Relaxed structures: In0.5Ga0.5As0.9375P0.0625/In0.4375Al0.5625As on InP(001)

Each layer is strained to the substrate's lattice, and an alloy is one quasirandom cell.

A superlattice of the two layers (Al14As47Ga10In24P), relaxed in r2SCAN:
96
Lattice="8.3226 0 0 0 8.3226 0 0 0 34.8606" pbc="T T T"
In 0.013 4.196 0.68
Ga 4.162 4.205 0.689
In 0.014 8.28 0.687
In 4.157 8.29 0.741
As 6.142 4.186 2.116
As 2.193 4.247 2.168
As 2.073 8.229 2.303
As 6.262 8.316 2.252
In 2.124 2.117 3.719
In 6.2 2.131 3.725
Ga 2.124 6.198 3.681
In 6.215 6.206 3.751
As 0.128 6.134 5.113
As 0.003 2.194 5.227
As 4.046 6.238 5.226
As 4.159 2.075 5.362
Ga 0.047 4.201 6.607
Ga 4.127 4.202 6.639
In 0.04 8.292 6.611
Ga 4.119 8.272 6.657
As 6.26 4.273 7.917
As 2.074 4.172 8.031
As 6.151 8.207 8.03
As 2.171 8.319 8.145
Ga 2.111 2.122 9.427
In 6.215 2.117 9.417
Ga 2.059 6.207 9.449
Ga 6.265 6.2 9.433
P 0.001 6.232 10.703
As 0.112 2.08 10.817
As 4.16 6.13 10.788
As 4.051 2.199 10.907
In 0.041 4.236 12.294
Ga 4.115 4.21 12.314
In 0.05 8.238 12.279
In 4.121 8.286 12.277
As 6.135 4.163 13.687
As 6.238 0.008 13.762
As 2.184 4.285 13.835
As 2.098 8.203 13.909
In 2.131 2.098 15.306
In 6.184 2.104 15.298
In 6.183 6.228 15.274
Ga 2.146 6.228 15.351
As 0.074 6.217 16.662
As 8.315 2.099 16.776
As 4.098 6.247 16.877
As 4.159 2.072 16.971
Al 4.156 4.184 18.256
In 8.312 4.196 18.294
Al 4.157 8.295 18.294
In 8.313 8.283 18.252
As 6.116 4.175 19.741
As 2.192 4.252 19.699
As 2.164 8.229 19.721
As 6.147 8.307 19.763
Al 6.191 2.094 21.099
Al 2.126 6.227 21.13
Al 6.192 6.227 21.115
In 2.126 2.091 21.17
As 8.314 6.141 22.401
As 8.194 2.178 22.515
As 4.165 6.241 22.54
As 4.292 2.078 22.652
Al 4.192 4.191 23.933
Al 8.28 4.195 23.917
Al 4.195 8.29 23.934
In 8.276 8.286 23.927
As 2.082 4.161 25.211
As 2.184 0.002 25.3
As 6.228 4.275 25.332
As 6.123 8.214 25.425
In 2.142 2.104 26.836
In 6.189 2.104 26.833
In 2.14 6.22 26.837
Al 6.194 6.223 26.836
As 8.217 6.249 28.189
As 0.002 2.07 28.307
As 4.283 6.221 28.39
As 4.168 2.092 28.504
Al 4.2 4.189 29.809
In 8.275 4.197 29.787
Al 4.199 8.288 29.786
In 8.275 8.283 29.822
As 2.173 4.28 31.17
As 2.195 8.204 31.193
As 6.113 0.005 31.34
As 6.141 4.156 31.318
In 2.132 2.093 32.61
Al 2.132 6.228 32.638
Al 6.188 2.094 32.696
Al 6.194 6.229 32.662
As 0.01 6.241 33.904
As 8.251 2.074 34.019
As 4.156 6.163 34.061
As 4.229 2.169 34.176
